Relaxed structures: Pca21 Bi2MoO6(110) on F-43m GaAs(100)

1 cell of Bi2MoO6(110) on 6 of GaAs(100), with [001] along [001]; the film is strained by +3.2% and −0.8% in the plane and +0.2% along its normal. The learned potential PET-MAD placed the film on the substrate, for up to three pairs of terminations. DFT then relaxed up to 6 Å on each side of the interface, with the rest of the substrate held and the rest of the film rigid, and the same atoms of each slab alone.

The interface (As48Bi32Ga48Mo16O96), relaxed in r2SCAN+rVV10:
240
Lattice="3.9949 3.9949 0 -11.9848 11.9848 0 0 0 60.48" pbc="T T F"
As 0.002 5.972 7.918
As -3.993 9.967 7.918
As -7.987 13.962 7.918
Ga -1.498 5.989 9.703
Ga 1.494 5.989 9.71
Ga -5.493 9.984 9.703
Ga -2.501 9.984 9.71
Ga -9.488 13.979 9.703
Ga -6.496 13.979 9.71
As -1.998 3.994 11.03
As 1.998 3.991 11.031
As -5.993 7.989 11.03
As -1.997 7.986 11.031
As -9.988 11.984 11.03
As -5.991 11.981 11.031
Ga 0 0.022 12.463
Ga -3.995 4.017 12.463
Ga -0.001 3.974 12.462
Ga -7.99 8.011 12.463
Ga -3.996 7.969 12.462
Ga -7.991 11.964 12.462
As 0 1.998 13.878
As -3.995 5.992 13.878
As 0 5.992 13.878
As -7.99 9.987 13.878
As -3.995 9.987 13.878
As -7.99 13.982 13.878
Ga -1.997 1.998 15.29
Ga 1.997 1.997 15.29
Ga -5.992 5.992 15.29
Ga -1.997 5.992 15.29
Ga -9.987 9.987 15.29
Ga -5.992 9.987 15.29
As -1.997 3.995 16.702
As 1.997 3.995 16.702
As -5.992 7.99 16.702
As -1.997 7.99 16.702
As -9.987 11.985 16.702
As -5.992 11.985 16.702
Ga 0 0 18.115
Ga -3.995 3.995 18.115
Ga 0 3.995 18.115
Ga -7.99 7.99 18.115
Ga -3.995 7.99 18.115
Ga -7.99 11.985 18.115
As 0 1.998 19.527
As -3.995 5.992 19.527
As 0 5.992 19.527
As -7.99 9.987 19.527
As -3.995 9.987 19.527
As -7.99 13.982 19.527
Ga -1.997 1.998 20.94
Ga 1.998 1.998 20.94
Ga -5.992 5.992 20.94
Ga -1.997 5.992 20.94
Ga -9.987 9.987 20.94
Ga -5.992 9.987 20.94
As -1.997 3.995 22.352
As 1.997 3.995 22.352
As -5.992 7.99 22.352
As -1.997 7.99 22.352
As -9.987 11.985 22.352
As -5.992 11.985 22.352
Ga 0 0 23.765
Ga -3.995 3.995 23.765
Ga 0 3.995 23.765
Ga -7.99 7.99 23.765
Ga -3.995 7.99 23.765
Ga -7.99 11.985 23.765
As 0.073 1.995 25.122
As -0.052 5.981 25.143
As -4.07 5.962 25.201
As -7.964 10.005 25.239
As -4.089 10.011 25.208
As -7.944 14.005 25.158
Ga 2.026 5.889 26.391
Ga -2.046 5.996 26.592
Ga -9.982 10.033 26.621
Ga -2.117 10.027 26.615
Ga -9.918 14.025 26.553
Ga -6.018 10.09 26.781
As -2.128 3.803 27.852
As 2.007 4.036 27.928
As -2.276 7.98 27.983
As -9.949 12.082 28.005
As -6.067 7.986 28.139
As -6.073 12.205 28.223
Ga -0.011 0.789 29.099
Ga -0.243 7.346 29.073
Ga 0.285 4.997 29.421
Ga -4.109 7.208 29.434
Ga -8.018 8.038 29.627
Ga -8.186 12.076 29.689
As -1.01 2.933 29.889
As -3.542 5.083 30.581
O -11.622 11.933 30.819
As -7.269 10.192 30.953
O -4.356 7.888 31.22
O -9.059 12.984 31.206
O -5.084 5.33 31.596
Bi -4.562 10.351 31.741
Bi 1.427 4.704 31.948
Mo -10.645 12.719 32.115
O 0.329 2.162 32.406
O -7.754 10.636 32.648
O -2.711 2.714 32.742
Mo -4.714 6.815 32.739
O -5.117 12.219 32.813
O -0.502 4.774 32.897
O -6.392 6.852 33.352
O -10.659 11.54 33.395
O -3.465 5.918 33.64
Bi -0.824 6.822 33.641
Bi -7.071 12.717 33.563
O -4.226 8.416 33.877
O -9.499 13.939 33.899
Bi -1.259 3.202 34.257
O 2.421 4.659 34.325
Bi -7.633 9.012 34.317
Mo 2.521 3.133 35.221
O -3.327 3.404 35.231
O -4.445 10.85 35.156
O -7.443 11.349 35.205
O -5.56 13.387 35.222
O -1.36 5.453 35.346
O -1.812 8.676 35.287
Mo -3.522 9.289 35.323
O 1.024 2.844 36.124
Bi -3.611 5.405 36.09
O -8.001 14.529 36.114
Bi -9.738 11.358 36.316
O -4.374 8.324 36.548
O 2.948 4.898 36.855
O -6.841 9.332 36.931
Bi -6.068 11.513 36.892
O -2.645 10.523 36.981
Bi -0.052 5.737 37.139
O -0.973 3.57 37.633
O -4.012 4.032 37.812
O -8.031 11.928 37.84
Mo -0.132 1.948 37.921
O -2.053 6.064 37.942
Mo -6.126 7.93 37.941
O -6.056 13.96 37.954
O -10.54 12.987 38.062
Bi -8.306 13.939 38.663
O -4.645 7.21 38.791
Bi -2.344 8.042 38.893
O -5.182 9.785 38.912
O 1.228 3.409 39.071
O -7.266 7.882 39.29
O -0.849 1.506 39.479
Bi -2.621 4.308 39.472
O 0.566 6.034 39.598
Bi -8.708 10.326 39.712
O -5.648 12.094 40.322
Mo 1.275 4.543 40.431
O -4.595 4.607 40.437
O -8.657 12.576 40.423
O -2.625 6.636 40.546
Mo -4.714 10.512 40.458
O -6.702 14.604 40.551
O -3.085 9.667 40.716
Bi -4.891 6.606 41.27
O 2.647 3.806 41.427
O -0.114 4.011 41.375
Bi -10.995 12.619 41.503
O -5.68 9.588 41.607
O 1.724 6.162 41.996
O -8.073 10.54 42.144
Bi -7.264 12.869 42.081
O -3.84 11.738 42.2
Bi -1.299 6.986 42.296
O -2.203 4.8 42.83
O -5.243 5.263 43.009
O -9.261 13.158 43.037
Mo -1.363 3.179 43.119
O -3.284 7.294 43.139
Mo -7.356 9.161 43.139
O -7.286 15.19 43.152
O 0.214 2.233 43.26
Bi 2.448 3.185 43.86
O -5.876 8.44 43.989
Bi -3.575 9.273 44.091
O -6.413 11.015 44.11
O -0.002 4.64 44.269
O -8.497 9.113 44.488
O -2.08 2.737 44.676
Bi -3.852 5.539 44.669
O -0.664 7.265 44.796
Bi -9.938 11.557 44.909
O -6.878 13.324 45.519
O -5.826 5.838 45.634
Mo 0.045 5.773 45.629
O -9.888 13.807 45.62
O -3.856 7.867 45.743
Mo -5.944 11.743 45.656
O -7.932 15.835 45.749
O -4.315 10.897 45.914
Bi -6.122 7.837 46.468
O 1.416 5.036 46.624
O -1.344 5.241 46.572
Bi -0.21 1.799 46.702
O -6.863 10.876 46.881
O 0.439 7.466 47.171
O -9.32 11.806 47.188
Bi -8.513 14.068 47.306
O -8.965 9.038 47.359
Bi -2.508 8.271 47.494
O -0.978 3.417 48.245
O -3.307 6.02 48.2
O -6.462 6.482 48.228
Mo -2.522 4.378 48.262
Mo -8.729 10.499 48.319
O 1.506 2.283 48.402
O 3.469 4.433 48.42
O -4.489 8.509 48.367
Bi 1.081 4.378 49.136
O -7.94 12.411 49.188
O -10.083 10.469 49.397
Bi -4.761 10.508 49.393
O -7.356 9.862 49.485
O -1.069 5.604 49.593
O -3.055 3.706 49.88
Bi -5.102 6.936 49.971
O -1.851 8.392 50.079
Bi 0.548 0.983 50.199
O 0.238 3.111 50.71
O -7.148 7.155 50.77
Mo -7.35 12.867 50.842
O 2.415 5.204 50.922
Mo -1.411 6.841 50.864
O -5.24 9.049 50.895
O -5.587 12.399 51.081
O -7.919 14.442 51.308
Bi -7.372 9.157 51.501
Bi -1.806 3.182 51.573
O -2.846 6.239 51.619
O -8.189 11.719 51.841
O -0.143 6.802 52.104
